Relaxed structures from a DFT study of the reaction Bi (adatom) + Si (top layer) → Bi (top layer) + Si (adatom) (incorporation of an adatom) on clean Si(001)-2×1

They can include metastable forms and reference structures, such as a clean host or a free molecule. Learned potentials proposed many of the starting structures, and made any amorphous part.

A slab (BiH32Si112, net moment 1 μB), relaxed in r2SCAN+rVV10 with the first 64 atoms held:
145
Lattice="15.3748 0 0 0 15.3748 0 0 0 25" pbc="T T F"
H 1.922 0.789 6
H 5.766 0.789 6
H 9.609 0.789 6
H 13.453 0.789 6
H 1.922 3.055 6
H 5.766 3.055 6
H 9.609 3.055 6
H 13.453 3.055 6
H 1.922 4.633 6
H 5.766 4.633 6
H 9.609 4.633 6
H 13.453 4.633 6
H 1.922 6.899 6
H 5.766 6.899 6
H 9.609 6.899 6
H 13.453 6.899 6
H 1.922 8.476 6
H 5.766 8.476 6
H 9.609 8.476 6
H 13.453 8.476 6
H 1.922 10.742 6
H 5.766 10.742 6
H 9.609 10.742 6
H 13.453 10.742 6
H 1.922 12.32 6
H 5.766 12.32 6
H 9.609 12.32 6
H 13.453 12.32 6
H 1.922 14.586 6
H 5.766 14.586 6
H 9.609 14.586 6
H 13.453 14.586 6
Si 1.922 1.922 6.968
Si 5.766 1.922 6.968
Si 9.609 1.922 6.968
Si 13.453 1.922 6.968
Si 1.922 5.766 6.968
Si 5.766 5.766 6.968
Si 9.609 5.766 6.968
Si 13.453 5.766 6.968
Si 1.922 9.609 6.968
Si 5.766 9.609 6.968
Si 9.609 9.609 6.968
Si 13.453 9.609 6.968
Si 1.922 13.453 6.968
Si 5.766 13.453 6.968
Si 9.609 13.453 6.968
Si 13.453 13.453 6.968
Si 0 1.922 8.327
Si 3.844 1.922 8.327
Si 7.687 1.922 8.327
Si 11.531 1.922 8.327
Si 0 5.766 8.327
Si 3.844 5.766 8.327
Si 7.687 5.766 8.327
Si 11.531 5.766 8.327
Si 0 9.609 8.327
Si 3.844 9.609 8.327
Si 7.687 9.609 8.327
Si 11.531 9.609 8.327
Si 0 13.453 8.327
Si 3.844 13.453 8.327
Si 7.687 13.453 8.327
Si 11.531 13.453 8.327
Si 7.642 0.001 9.682
Si 7.677 3.846 9.683
Si 11.575 3.847 9.693
Si 15.358 3.846 9.677
Si 3.882 3.853 9.655
Si 3.877 7.684 9.695
Si 7.641 7.682 9.694
Si 11.545 7.68 9.694
Si 15.321 7.689 9.676
Si 3.907 11.536 9.682
Si 7.678 11.533 9.696
Si 11.565 11.536 9.708
Si 15.353 11.531 9.684
Si 3.846 15.364 9.666
Si 11.554 15.371 9.682
Si 15.321 15.371 9.673
Si 1.893 -0.001 10.941
Si 1.948 3.846 10.936
Si 1.899 7.688 10.939
Si 1.95 11.531 10.936
Si 9.625 3.857 10.984
Si 9.586 7.652 10.982
Si 9.613 11.533 11.014
Si 9.598 15.372 10.955
Si 13.483 3.849 11.123
Si 5.761 3.873 11.075
Si 13.44 7.697 11.129
Si 5.795 11.547 11.139
Si 13.476 11.533 11.141
Si 5.724 15.348 11.089
Si 13.444 15.364 11.122
Si 5.761 7.676 11.163
Si 1.945 1.924 12.262
Si 9.684 1.917 12.271
Si 1.927 5.766 12.264
Si 1.924 9.611 12.265
Si 9.625 9.57 12.296
Si 1.927 13.45 12.265
Si 9.611 13.487 12.337
Si 5.692 1.928 12.393
Si 9.584 5.748 12.355
Si 13.52 1.918 12.502
Si 13.483 5.772 12.522
Si 5.754 9.625 12.539
Si 13.456 9.612 12.548
Si 13.467 13.454 12.547
Si 5.771 5.734 12.567
Si 5.769 13.473 12.561
Si 7.714 1.907 13.545
Si 11.521 1.915 13.746
Si 0.137 1.815 13.791
Si 3.769 2.032 13.789
Si 3.739 5.648 13.799
Si 11.47 5.777 13.776
Si 0.117 5.876 13.8
Si 0.109 9.506 13.799
Si 7.783 9.614 13.768
Si 3.737 9.724 13.802
Si 11.427 9.655 13.798
Si 3.74 13.345 13.799
Si 11.448 13.404 13.805
Si 0.116 13.567 13.803
Si 7.776 5.64 13.872
Si 7.767 13.622 13.885
Si 2.877 0.008 14.525
Si 1.01 3.847 14.527
Si 2.867 7.685 14.532
Si 0.995 11.535 14.536
Si 8.714 11.603 14.546
Si 10.89 0.007 14.912
Si 10.857 3.823 14.894
Si 8.526 0.184 15.036
Si 8.489 3.667 14.998
Si 10.945 7.698 14.988
Si 10.927 11.532 15.152
Si 0.654 0.008 15.258
Si 3.237 3.834 15.26
Si 0.642 7.691 15.253
Si 3.22 11.535 15.266
Bi 8.264 7.68 15.596
Si 7.183 1.919 15.897

A slab (BiH32Si112, net moment 1 μB), relaxed in r2SCAN+rVV10 with the first 64 atoms held:
145
Lattice="15.3748 0 0 0 15.3748 0 0 0 25" pbc="T T F"
H 1.922 0.789 6
H 5.766 0.789 6
H 9.609 0.789 6
H 13.453 0.789 6
H 1.922 3.055 6
H 5.766 3.055 6
H 9.609 3.055 6
H 13.453 3.055 6
H 1.922 4.633 6
H 5.766 4.633 6
H 9.609 4.633 6
H 13.453 4.633 6
H 1.922 6.899 6
H 5.766 6.899 6
H 9.609 6.899 6
H 13.453 6.899 6
H 1.922 8.476 6
H 5.766 8.476 6
H 9.609 8.476 6
H 13.453 8.476 6
H 1.922 10.742 6
H 5.766 10.742 6
H 9.609 10.742 6
H 13.453 10.742 6
H 1.922 12.32 6
H 5.766 12.32 6
H 9.609 12.32 6
H 13.453 12.32 6
H 1.922 14.586 6
H 5.766 14.586 6
H 9.609 14.586 6
H 13.453 14.586 6
Si 1.922 1.922 6.968
Si 5.766 1.922 6.968
Si 9.609 1.922 6.968
Si 13.453 1.922 6.968
Si 1.922 5.766 6.968
Si 5.766 5.766 6.968
Si 9.609 5.766 6.968
Si 13.453 5.766 6.968
Si 1.922 9.609 6.968
Si 5.766 9.609 6.968
Si 9.609 9.609 6.968
Si 13.453 9.609 6.968
Si 1.922 13.453 6.968
Si 5.766 13.453 6.968
Si 9.609 13.453 6.968
Si 13.453 13.453 6.968
Si 0 1.922 8.327
Si 3.844 1.922 8.327
Si 7.687 1.922 8.327
Si 11.531 1.922 8.327
Si 0 5.766 8.327
Si 3.844 5.766 8.327
Si 7.687 5.766 8.327
Si 11.531 5.766 8.327
Si 0 9.609 8.327
Si 3.844 9.609 8.327
Si 7.687 9.609 8.327
Si 11.531 9.609 8.327
Si 0 13.453 8.327
Si 3.844 13.453 8.327
Si 7.687 13.453 8.327
Si 11.531 13.453 8.327
Si 3.892 0.005 9.667
Si 7.663 0.003 9.678
Si 11.586 0 9.675
Si 15.373 0.011 9.662
Si 3.861 3.845 9.684
Si 7.647 3.838 9.707
Si 11.536 3.836 9.705
Si 15.307 3.843 9.683
Si 3.906 7.686 9.68
Si 7.685 7.689 9.704
Si 11.586 7.691 9.697
Si 15.346 7.691 9.696
Si 3.854 11.528 9.674
Si 7.639 11.528 9.689
Si 11.547 11.53 9.682
Si 15.33 11.522 9.66
Si 1.948 0.004 10.937
Si 1.89 3.851 10.938
Si 1.951 7.689 10.939
Si 1.893 11.526 10.938
Si 9.628 15.362 10.939
Si 9.589 3.837 11.021
Si 9.648 7.685 10.993
Si 9.591 11.473 10.967
Si 5.77 0.018 11.11
Si 13.499 0.036 11.088
Si 5.738 3.86 11.14
Si 13.422 3.856 11.147
Si 5.787 7.679 11.138
Si 5.729 11.514 11.115
Si 13.453 11.5 11.089
Si 13.466 7.704 11.165
Si 9.56 13.426 12.233
Si 1.918 1.927 12.26
Si 9.634 1.854 12.337
Si 1.923 5.769 12.27
Si 9.619 5.77 12.345
Si 1.916 9.609 12.271
Si 1.899 13.453 12.255
Si 9.645 9.598 12.356
Si 13.536 13.46 12.396
Si 5.728 1.929 12.53
Si 13.472 1.923 12.547
Si 5.749 9.605 12.535
Si 5.667 13.46 12.472
Si 5.78 5.769 12.57
Si 13.441 5.771 12.563
Si 13.423 9.64 12.578
Si 11.513 13.487 13.546
Si 7.675 13.427 13.686
Si 3.718 1.817 13.804
Si 0.113 2.041 13.801
Si 7.731 2.05 13.814
Si 0.103 5.669 13.798
Si 7.812 5.726 13.815
Si 3.742 5.879 13.804
Si 3.734 9.498 13.803
Si 7.773 9.599 13.766
Si 0.094 9.725 13.798
Si 0.083 13.351 13.788
Si 3.697 13.562 13.79
Si 11.48 1.848 13.863
Si 11.452 5.947 13.872
Si 11.426 9.606 13.909
Si 0.974 0.002 14.524
Si 8.513 0.02 14.514
Si 2.848 3.855 14.536
Si 0.98 7.699 14.54
Si 2.834 11.524 14.525
Si 10.567 3.905 14.564
Si 8.383 11.561 14.862
Si 10.745 11.667 14.97
Si 10.805 15.245 15.032
Si 8.326 3.865 15.175
Si 0.625 3.856 15.261
Si 3.208 7.689 15.263
Si 0.607 11.542 15.253
Si 3.198 15.372 15.261
Si 11.116 7.754 15.387
Bi 8.299 7.696 15.593
Si 12.033 13.401 15.912

A slab (BiH32Si112, net moment 1 μB), relaxed in r2SCAN+rVV10 with the first 64 atoms held:
145
Lattice="15.3748 0 0 0 15.3748 0 0 0 25" pbc="T T F"
H 1.922 0.789 6
H 5.766 0.789 6
H 9.609 0.789 6
H 13.453 0.789 6
H 1.922 3.055 6
H 5.766 3.055 6
H 9.609 3.055 6
H 13.453 3.055 6
H 1.922 4.633 6
H 5.766 4.633 6
H 9.609 4.633 6
H 13.453 4.633 6
H 1.922 6.899 6
H 5.766 6.899 6
H 9.609 6.899 6
H 13.453 6.899 6
H 1.922 8.476 6
H 5.766 8.476 6
H 9.609 8.476 6
H 13.453 8.476 6
H 1.922 10.742 6
H 5.766 10.742 6
H 9.609 10.742 6
H 13.453 10.742 6
H 1.922 12.32 6
H 5.766 12.32 6
H 9.609 12.32 6
H 13.453 12.32 6
H 1.922 14.586 6
H 5.766 14.586 6
H 9.609 14.586 6
H 13.453 14.586 6
Si 1.922 1.922 6.968
Si 5.766 1.922 6.968
Si 9.609 1.922 6.968
Si 13.453 1.922 6.968
Si 1.922 5.766 6.968
Si 5.766 5.766 6.968
Si 9.609 5.766 6.968
Si 13.453 5.766 6.968
Si 1.922 9.609 6.968
Si 5.766 9.609 6.968
Si 9.609 9.609 6.968
Si 13.453 9.609 6.968
Si 1.922 13.453 6.968
Si 5.766 13.453 6.968
Si 9.609 13.453 6.968
Si 13.453 13.453 6.968
Si 0 1.922 8.327
Si 3.844 1.922 8.327
Si 7.687 1.922 8.327
Si 11.531 1.922 8.327
Si 0 5.766 8.327
Si 3.844 5.766 8.327
Si 7.687 5.766 8.327
Si 11.531 5.766 8.327
Si 0 9.609 8.327
Si 3.844 9.609 8.327
Si 7.687 9.609 8.327
Si 11.531 9.609 8.327
Si 0 13.453 8.327
Si 3.844 13.453 8.327
Si 7.687 13.453 8.327
Si 11.531 13.453 8.327
Si 3.849 0.004 9.678
Si 7.619 -0.001 9.686
Si 15.322 0.011 9.661
Si 3.901 3.843 9.678
Si 7.688 3.84 9.705
Si 11.574 3.842 9.703
Si 15.341 3.838 9.696
Si 3.866 7.686 9.681
Si 7.651 7.695 9.697
Si 11.564 7.691 9.682
Si 15.315 7.688 9.683
Si 0.001 11.522 9.661
Si 3.898 11.534 9.67
Si 7.67 11.529 9.684
Si 11.576 11.531 9.683
Si 11.529 15.368 9.692
Si 1.884 0.005 10.938
Si 1.947 3.839 10.937
Si 1.898 7.684 10.937
Si 1.952 11.533 10.937
Si 9.558 -0.001 10.973
Si 9.64 3.831 11.016
Si 9.619 7.698 10.966
Si 9.624 11.526 10.969
Si 5.719 0.02 11.126
Si 13.444 0.031 11.094
Si 5.787 3.841 11.128
Si 5.745 7.686 11.132
Si 13.433 7.682 11.148
Si 5.779 11.546 11.115
Si 13.5 11.502 11.082
Si 13.459 3.819 11.166
Si 1.912 1.923 12.272
Si 9.628 1.89 12.343
Si 1.921 5.762 12.262
Si 9.646 5.796 12.307
Si 1.927 9.608 12.258
Si 9.677 9.616 12.309
Si 9.531 13.435 12.307
Si 1.899 13.455 12.26
Si 13.532 13.45 12.396
Si 5.756 1.932 12.548
Si 5.754 5.762 12.535
Si 5.731 9.626 12.509
Si 13.476 9.622 12.54
Si 5.707 13.47 12.514
Si 13.416 1.888 12.594
Si 13.455 5.754 12.552
Si 11.519 13.464 13.562
Si 7.776 9.643 13.704
Si 0.092 1.802 13.806
Si 7.768 1.799 13.814
Si 3.731 2.035 13.805
Si 3.734 5.657 13.798
Si 11.441 5.701 13.821
Si 7.79 5.799 13.763
Si 0.109 5.864 13.795
Si 0.119 9.497 13.793
Si 3.732 9.732 13.802
Si 11.484 9.692 13.849
Si 3.706 13.36 13.788
Si 0.078 13.558 13.792
Si 7.668 13.687 13.826
Si 11.398 1.839 13.91
Si 2.827 0.013 14.532
Si 0.981 3.831 14.538
Si 8.685 3.796 14.522
Si 2.858 7.693 14.527
Si 0.976 11.536 14.523
Si 8.541 11.685 14.455
Si 10.985 7.698 14.987
Si 10.834 11.685 15.027
Si 10.6 15.222 15.011
Si 10.89 3.81 15.157
Si 8.216 0.033 15.322
Si 3.207 3.847 15.262
Si 0.635 7.682 15.252
Si 3.202 11.55 15.258
Si 0.601 15.363 15.262
Bi 8.306 7.748 15.573
Si 12.017 13.563 15.903
